Relaxed structures: Pnma SrNbO3(010) on P63/mmc MoSe2(0001)

3 cells of SrNbO3(010) on 10 of MoSe2(0001), with [001] along [1-100]; the film is strained by +0.9% and −2.8% in the plane and +0.6% along its normal. The learned potential PET-MAD placed the film on the substrate, for up to three pairs of terminations. DFT then relaxed up to 6 Å on each side of the interface, with the rest of the substrate held and the rest of the film rigid, and the same atoms of each slab alone.

The strained slab of Pnma SrNbO3(010) alone (18 Nb, 54 O and 18 Sr atoms), relaxed in r2SCAN+rVV10:
90
Lattice="0 5.733 0 -16.5498 0 0 0 0 24" pbc="T T F"
Sr -14.892 0.639 7.017
Sr -9.376 0.638 7.017
Sr -3.859 0.639 7.017
O -12.244 0.778 6.958
O -6.727 0.778 6.958
O -1.21 0.778 6.958
O -14.998 3.159 6.958
O -9.481 3.159 6.958
O -3.965 3.159 6.958
Sr -12.135 3.299 7.017
Sr -6.619 3.299 7.017
Sr -1.102 3.299 7.018
O -13.352 4.616 8.819
O -7.835 4.616 8.819
O -2.318 4.616 8.819
O -16.11 5.054 8.816
O -10.593 5.054 8.816
O -5.077 5.054 8.816
Nb -12.195 0.53 8.931
Nb -6.678 0.53 8.931
Nb -1.162 0.53 8.931
Nb -14.953 3.407 8.931
Nb -9.437 3.407 8.931
Nb -3.92 3.407 8.931
O -13.799 1.753 9.091
O -8.282 1.753 9.091
O -2.765 1.753 9.091
O -11.04 2.184 9.089
O -5.524 2.184 9.089
O -0.007 2.184 9.089
O -12.185 0.359 10.969
O -6.669 0.359 10.969
O -1.152 0.359 10.969
Sr -15.014 0.526 11.028
Sr -9.498 0.526 11.028
Sr -3.981 0.526 11.028
Sr -12.256 3.41 11.029
Sr -6.74 3.41 11.029
Sr -1.223 3.41 11.029
O -14.945 3.579 10.969
O -9.429 3.579 10.969
O -3.912 3.579 10.969
O -13.775 1.78 12.893
O -8.258 1.78 12.893
O -2.742 1.78 12.893
O -16.532 2.157 12.896
O -11.016 2.157 12.896
O -5.499 2.157 12.896
Nb -12.201 0.53 13.008
Nb -6.685 0.53 13.008
Nb -1.168 0.53 13.008
Nb -14.96 3.408 13.008
Nb -9.443 3.408 13.008
Nb -3.927 3.408 13.008
O -13.374 4.634 13.116
O -7.858 4.634 13.116
O -2.341 4.634 13.116
O -16.131 5.038 13.113
O -10.614 5.038 13.113
O -5.097 5.038 13.113
O -12.203 0.653 15.028
O -6.687 0.653 15.028
O -1.17 0.653 15.028
O -14.961 3.28 15.028
O -9.444 3.28 15.028
O -3.928 3.28 15.028
Sr -14.939 0.544 15.138
Sr -9.423 0.544 15.138
Sr -3.906 0.544 15.138
Sr -12.182 3.405 15.14
Sr -6.665 3.405 15.14
Sr -1.148 3.405 15.14
O -16.333 4.837 16.943
O -13.578 4.846 16.947
O -10.816 4.837 16.943
O -8.061 4.846 16.947
O -5.3 4.837 16.943
O -2.545 4.846 16.947
Nb -12.19 0.556 16.979
Nb -6.674 0.556 16.979
Nb -1.157 0.556 16.979
Nb -14.949 3.395 16.978
Nb -9.432 3.395 16.978
Nb -3.915 3.395 16.978
O -16.321 1.966 17.062
O -13.56 1.984 17.059
O -10.805 1.966 17.062
O -8.044 1.984 17.059
O -5.288 1.966 17.062
O -2.527 1.984 17.059

The interface (40 Mo, 18 Nb, 54 O, 80 Se and 18 Sr atoms), relaxed in r2SCAN+rVV10:
210
Lattice="0 5.733 0 -16.5498 0 0 0 0 50.4" pbc="T T F"
Se -14.89 0.955 7.239
Se -11.58 0.955 7.239
Se -8.27 0.955 7.239
Se -4.96 0.955 7.239
Se -1.65 0.955 7.239
Se -16.545 3.822 7.239
Se -13.235 3.822 7.239
Se -9.925 3.822 7.239
Se -6.615 3.822 7.239
Se -3.305 3.822 7.239
Mo -16.547 1.91 8.893
Mo -13.237 1.91 8.893
Mo -9.927 1.91 8.893
Mo -6.617 1.91 8.893
Mo -3.307 1.91 8.893
Mo -14.892 4.777 8.893
Mo -11.582 4.777 8.893
Mo -8.272 4.777 8.893
Mo -4.962 4.777 8.893
Mo -1.652 4.777 8.893
Se -14.892 0.954 10.542
Se -11.582 0.954 10.542
Se -8.273 0.954 10.542
Se -4.963 0.954 10.542
Se -1.653 0.954 10.542
Se -16.547 3.821 10.542
Se -13.237 3.821 10.542
Se -9.928 3.821 10.542
Se -6.617 3.821 10.542
Se -3.308 3.821 10.542
Se -13.24 1.911 13.827
Se -9.93 1.911 13.827
Se -6.62 1.911 13.827
Se -3.31 1.911 13.827
Se 0 1.911 13.827
Se -14.895 4.777 13.827
Se -11.585 4.777 13.827
Se -8.275 4.777 13.827
Se -4.965 4.777 13.827
Se -1.655 4.777 13.827
Mo -14.895 0.956 15.486
Mo -11.585 0.956 15.486
Mo -8.275 0.956 15.486
Mo -4.965 0.956 15.486
Mo -1.655 0.956 15.486
Mo -13.24 3.822 15.486
Mo -9.93 3.822 15.486
Mo -6.62 3.822 15.486
Mo -3.31 3.822 15.486
Mo 0 3.822 15.486
Se -13.24 1.911 17.145
Se -9.93 1.911 17.145
Se -6.62 1.911 17.145
Se -3.31 1.911 17.145
Se 0 1.911 17.145
Se -14.895 4.777 17.145
Se -11.585 4.777 17.145
Se -8.275 4.777 17.145
Se -4.965 4.777 17.145
Se -1.655 4.777 17.145
Se -14.895 0.956 20.39
Se -11.585 0.956 20.39
Se -8.275 0.956 20.39
Se -4.965 0.956 20.39
Se -1.655 0.956 20.39
Se -13.24 3.822 20.39
Se -9.93 3.822 20.39
Se -6.62 3.822 20.39
Se -3.31 3.822 20.39
Se 0 3.822 20.39
Mo -13.24 1.911 22.049
Mo -9.93 1.911 22.049
Mo -6.62 1.911 22.049
Mo -3.31 1.911 22.049
Mo 0 1.911 22.049
Mo -14.895 4.777 22.049
Mo -11.585 4.777 22.049
Mo -8.275 4.777 22.049
Mo -4.965 4.777 22.049
Mo -1.655 4.777 22.049
Se -14.895 0.956 23.708
Se -11.585 0.956 23.708
Se -8.275 0.956 23.708
Se -4.965 0.956 23.708
Se -1.655 0.956 23.708
Se -13.24 3.822 23.708
Se -9.93 3.822 23.708
Se -6.62 3.822 23.708
Se -3.31 3.822 23.708
Se 0 3.822 23.708
Se -0.02 1.891 26.934
Se -8.295 4.762 26.937
Se -13.246 1.908 27.004
Se -9.962 1.893 26.972
Se -6.62 1.892 26.963
Se -3.333 1.915 27.01
Se -14.894 4.758 26.962
Se -11.609 4.787 27.014
Se -4.971 4.781 27.008
Se -1.689 4.761 26.972
Mo -14.939 0.943 28.618
Mo -8.287 0.935 28.607
Mo -1.645 0.946 28.626
Mo -9.921 3.808 28.622
Mo -6.663 3.807 28.616
Mo -0.013 3.794 28.6
Mo -11.597 0.965 28.68
Mo -4.989 0.958 28.669
Mo -13.265 3.812 28.663
Mo -3.321 3.82 28.674
Se -13.33 1.904 30.323
Se -9.89 1.921 30.292
Se -6.674 1.919 30.284
Se -3.273 1.902 30.326
Se -0.015 1.907 30.279
Se -14.948 4.774 30.277
Se -11.55 4.762 30.32
Se -8.291 4.769 30.275
Se -5.052 4.766 30.318
Se -1.616 4.777 30.285
O -15.281 0.49 33.066
O -12.518 0.489 33.112
O -9.758 0.476 33.09
O -7.013 0.485 33.074
O -4.25 0.484 33.112
O -1.487 0.498 33.082
Nb -13.889 1.908 33.064
Nb -8.39 1.903 33.082
Nb -2.882 1.91 33.066
Nb -11.157 4.791 33.066
Nb -5.613 4.793 33.065
Nb -0.116 4.798 33.085
O -9.771 3.349 33.192
O -15.289 3.358 33.186
O -12.53 3.353 33.211
O -7.007 3.352 33.177
O -4.248 3.353 33.213
O -1.492 3.36 33.202
Sr -11.136 1.906 34.918
Sr -5.628 1.908 34.912
Sr -0.105 1.914 34.892
Sr -13.902 4.796 34.912
Sr -8.38 4.788 34.889
Sr -2.861 4.797 34.92
O -13.946 1.805 35.066
O -8.386 1.814 35.055
O -2.855 1.803 35.069
O -11.13 4.903 35.069
O -5.672 4.904 35.066
O -0.111 4.92 35.056
O -12.339 3.168 36.966
O -6.82 3.167 36.978
O -1.305 3.173 36.971
O -15.096 3.542 36.974
O -9.579 3.539 36.974
O -4.065 3.539 36.964
Nb -13.913 1.93 37.058
Nb -8.392 1.931 37.066
Nb -2.873 1.929 37.057
Nb -11.148 4.778 37.057
Nb -5.638 4.778 37.057
Nb -0.116 4.78 37.067
O -12.706 0.314 37.188
O -7.19 0.315 37.199
O -1.673 0.315 37.199
O -15.464 0.661 37.203
O -9.949 0.663 37.193
O -4.431 0.66 37.188
Sr -11.209 1.93 39.048
Sr -5.693 1.93 39.048
Sr -0.176 1.93 39.048
Sr -13.966 4.781 39.047
Sr -8.449 4.781 39.047
Sr -2.933 4.781 39.047
O -13.889 2.129 39.1
O -8.373 2.129 39.1
O -2.856 2.129 39.1
O -11.128 4.579 39.101
O -5.611 4.579 39.101
O -0.095 4.579 39.101
O -12.711 0.307 40.952
O -7.194 0.307 40.952
O -1.677 0.307 40.952
O -15.471 0.673 40.959
O -9.954 0.673 40.959
O -4.437 0.673 40.959
Nb -13.899 1.932 41.132
Nb -8.382 1.932 41.132
Nb -2.865 1.932 41.132
Nb -11.14 4.781 41.133
Nb -5.624 4.781 41.133
Nb -0.107 4.781 41.133
O -12.336 3.173 41.267
O -6.819 3.173 41.267
O -1.303 3.173 41.267
O -15.093 3.54 41.269
O -9.576 3.54 41.269
O -4.059 3.54 41.269
Sr -11.072 1.813 43.011
Sr -5.555 1.813 43.011
Sr -0.039 1.813 43.011
Sr -13.824 4.897 43.013
Sr -8.308 4.897 43.013
Sr -2.791 4.897 43.013
O -13.938 1.649 43.138
O -8.422 1.649 43.138
O -2.905 1.649 43.138
O -11.19 5.056 43.138
O -5.673 5.056 43.138
O -0.157 5.056 43.138

The strained slab of Pnma SrNbO3(010) alone (18 Nb, 54 O and 18 Sr atoms), relaxed in r2SCAN+rVV10:
90
Lattice="0 5.733 0 -16.5498 0 0 0 0 24" pbc="T T F"
O -15.266 0.484 6.918
O -12.507 0.494 6.914
O -9.75 0.485 6.918
O -6.991 0.494 6.914
O -4.234 0.485 6.918
O -1.474 0.494 6.914
Nb -13.888 1.906 7.035
Nb -8.372 1.906 7.035
Nb -2.855 1.906 7.035
Nb -11.131 4.804 7.035
Nb -5.614 4.804 7.035
Nb -0.097 4.804 7.035
O -15.271 3.354 7.057
O -12.514 3.357 7.057
O -9.754 3.355 7.057
O -6.997 3.357 7.057
O -4.238 3.355 7.057
O -1.48 3.357 7.057
Sr -11.123 1.92 8.859
Sr -5.607 1.92 8.86
Sr -0.09 1.92 8.86
Sr -13.882 4.791 8.86
Sr -8.366 4.791 8.86
Sr -2.849 4.791 8.86
O -13.904 1.781 8.971
O -8.388 1.781 8.97
O -2.871 1.782 8.97
O -11.149 4.924 8.971
O -5.633 4.924 8.971
O -0.116 4.924 8.971
O -12.329 3.162 10.87
O -6.813 3.162 10.87
O -1.296 3.162 10.87
O -15.088 3.542 10.867
O -9.571 3.542 10.867
O -4.055 3.542 10.867
Nb -13.906 1.925 10.989
Nb -8.389 1.925 10.989
Nb -2.873 1.925 10.989
Nb -11.148 4.779 10.99
Nb -5.631 4.779 10.989
Nb -0.114 4.779 10.99
O -12.713 0.304 11.104
O -7.196 0.304 11.104
O -1.679 0.304 11.104
O -15.471 0.666 11.103
O -9.955 0.666 11.103
O -4.438 0.666 11.103
Sr -11.208 1.925 12.97
Sr -5.691 1.925 12.97
Sr -0.175 1.925 12.97
O -13.888 2.125 13.022
O -8.371 2.125 13.022
O -2.855 2.125 13.022
O -11.126 4.574 13.022
O -5.61 4.574 13.022
O -0.093 4.574 13.022
Sr -13.965 4.777 12.968
Sr -8.448 4.777 12.968
Sr -2.931 4.777 12.968
O -12.71 0.303 14.874
O -7.193 0.303 14.874
O -1.676 0.303 14.874
O -15.469 0.668 14.881
O -9.953 0.668 14.881
O -4.436 0.668 14.881
Nb -13.897 1.928 15.054
Nb -8.381 1.928 15.054
Nb -2.864 1.928 15.054
Nb -11.139 4.777 15.054
Nb -5.622 4.777 15.054
Nb -0.106 4.777 15.054
O -12.335 3.168 15.188
O -6.818 3.168 15.188
O -1.301 3.168 15.188
O -15.091 3.535 15.19
O -9.575 3.535 15.19
O -4.058 3.535 15.19
Sr -11.071 1.809 16.932
Sr -5.554 1.809 16.932
Sr -0.037 1.809 16.932
Sr -13.823 4.893 16.934
Sr -8.306 4.893 16.934
Sr -2.79 4.893 16.934
O -13.937 1.645 17.059
O -8.421 1.645 17.059
O -2.904 1.645 17.059
O -11.188 5.052 17.059
O -5.672 5.052 17.059
O -0.155 5.052 17.059
